Relaxed surfaces of Cu2GeTe3 (Imm2)

Miller indices refer to the conventional cell with roughly a = 4.3 Å, b = 12.6 Å, c = 5.9 Å. A slab's termination, or an adsorbate's site, needn't be the most stable one. Unless it was free, the lattice is the bulk crystal's, which may come from another functional.

A (101) slab (6 Cu, 3 Ge and 9 Te atoms), relaxed in RPBE with the first 9 atoms held:
18
Lattice="7.4781 0 0 -3.7284 6.4824 0 0 0 22.3291" pbc="T T F"
Ge 0.019 0.034 5.501
Cu 3.812 2.233 6.478
Cu 0.035 4.417 6.478
Te 5.086 0.068 6.81
Te 1.275 2.205 6.764
Te -2.476 4.443 6.81
Cu 5.011 0.079 9.439
Cu -2.43 4.383 9.439
Ge 1.234 2.134 9.521
Te 2.562 4.429 10.276
Te 6.168 2.224 10.408
Te -1.148 6.456 10.408
Cu 2.514 0.052 13.037
Cu -1.208 2.205 13.037
Ge 2.511 4.341 13.053
Te 0.025 0.043 13.902
Te 3.798 2.169 13.916
Te -0.013 4.374 13.916

A (101) slab with O added as an adsorbate (6 Cu, 3 Ge, 1 O and 9 Te atoms), relaxed in RPBE with the first 9 atoms held:
19
Lattice="7.4781 0 0 -3.7284 6.4824 0 0 0 22.3291" pbc="T T F"
Te 0.021 0.036 5.926
Te 3.796 2.151 5.91
Te -0.028 4.363 5.91
Cu 2.506 0.042 6.803
Cu -1.213 2.193 6.803
Ge 2.503 4.327 6.754
Te 6.181 2.215 9.439
Te -1.162 6.462 9.439
Te 2.565 4.434 9.519
Ge 1.257 2.134 10.314
Cu 5.004 0.067 10.373
Cu -2.42 4.389 10.372
Te 1.363 2.054 13.033
Te -2.28 4.082 12.982
Te 1.514 6.379 12.981
Cu 3.87 1.966 13.246
Cu 0.192 4.273 13.284
O -2.887 5.238 14.572
Ge -0.115 0.272 14.769

A (101) slab with O2H added as an adsorbate (6 Cu, 3 Ge, 1 H, 2 O and 9 Te atoms), relaxed in RPBE with the first 9 atoms held:
21
Lattice="7.4781 0 0 -3.7284 6.4824 0 0 0 22.3291" pbc="T T F"
Te 0.021 0.036 5.926
Te 3.796 2.151 5.91
Te -0.028 4.363 5.91
Cu 2.506 0.042 6.803
Cu -1.213 2.193 6.803
Ge 2.503 4.327 6.754
Te 6.181 2.215 9.439
Te -1.162 6.462 9.439
Te 2.565 4.434 9.519
Ge 1.239 2.143 10.286
Cu 5.001 0.08 10.38
Cu -2.426 4.375 10.37
Te 4.972 0.046 13.042
Te -2.427 4.317 13.026
Te 1.302 2.251 13.173
Cu 3.793 2.204 13.545
Cu 0.027 4.392 13.553
Ge -3.711 6.458 13.89
O -3.556 6.309 15.75
O -0.452 1.021 16.366
H 6.217 0.617 16.734

A (101) slab with O2H added as an adsorbate (6 Cu, 3 Ge, 1 H, 2 O and 9 Te atoms), relaxed in RPBE with the first 9 atoms held:
21
Lattice="7.4781 0 0 -3.7284 6.4824 0 0 0 22.3291" pbc="T T F"
Te 0.021 0.036 5.926
Te 3.796 2.151 5.91
Te -0.028 4.363 5.91
Cu 2.506 0.042 6.803
Cu -1.213 2.193 6.803
Ge 2.503 4.327 6.754
Te 6.181 2.215 9.439
Te -1.162 6.462 9.439
Te 2.565 4.434 9.519
Ge 1.244 2.15 10.319
Cu 5.007 0.078 10.444
Cu -2.434 4.385 10.41
Te 1.217 2.096 12.965
Te 4.923 4.323 13.024
Te 1.342 6.423 13.054
Cu 3.738 2.08 13.25
Cu -0.03 4.294 13.206
Ge 3.565 5.944 14.876
O 2.934 4.365 15.722
H 1.364 4.726 16.772
O 2.3 4.948 16.944
